Relaxed structures from a DFT study of a free-standing (-101) film of 7 cation layers cut from monoclinic (P21/c) Hf0.5Zr0.5O2; Hf and Zr in alternate planes, bare

They can include metastable forms, forms that only their symmetry keeps from distorting, and reference structures, such as a clean host or a free molecule. Many lattices were held, and may come from another functional. Learned potentials proposed many of the starting structures, and made any amorphous part.

A film (7 Hf, 28 O and 7 Zr atoms), relaxed in r2SCAN+rVV10:
42
Lattice="5.2088 0 0 0 6.7262 0 0 0 27.1" pbc="T T F"
O 2.688 4.605 6.997
O 1.317 0.946 7.614
O 3.799 1.248 7.904
Zr 2.419 2.835 7.929
Hf 2.622 6.258 8.081
O 0.51 3.083 8.652
Hf 0.1 1.063 9.365
O 1.172 5.831 9.474
O 3.066 3.629 9.579
O 3.912 6.164 9.719
Zr 4.989 4.286 10.095
O 1.924 1.282 10.454
O 4.649 2.205 10.925
Zr 2.37 6.075 11.38
O 1.308 4.137 11.525
Hf 2.794 2.618 11.775
O 3.837 4.591 11.875
O 0.661 6.313 12.477
O 3.245 0.648 12.618
O 1.268 2.442 13.383
Hf 0.185 4.339 13.376
Zr 4.997 0.948 13.704
O 3.917 2.861 13.691
O 1.897 4.666 14.486
O 4.484 5.666 14.605
O 1.348 0.677 15.22
Zr 2.392 2.675 15.314
O 3.872 1.129 15.573
Hf 2.814 5.941 15.722
O 0.491 3.052 16.138
O 3.223 4.036 16.652
Hf 0.199 1.002 16.981
O 1.287 5.884 17.367
O 2.088 1.682 17.52
O 4.026 6.207 17.601
Zr 5.105 4.228 17.705
O 4.655 2.192 18.418
Zr 2.579 5.792 19.033
Hf 2.784 2.481 19.139
O 1.398 4.042 19.189
O 3.875 4.346 19.474
O 2.533 0.746 20.103
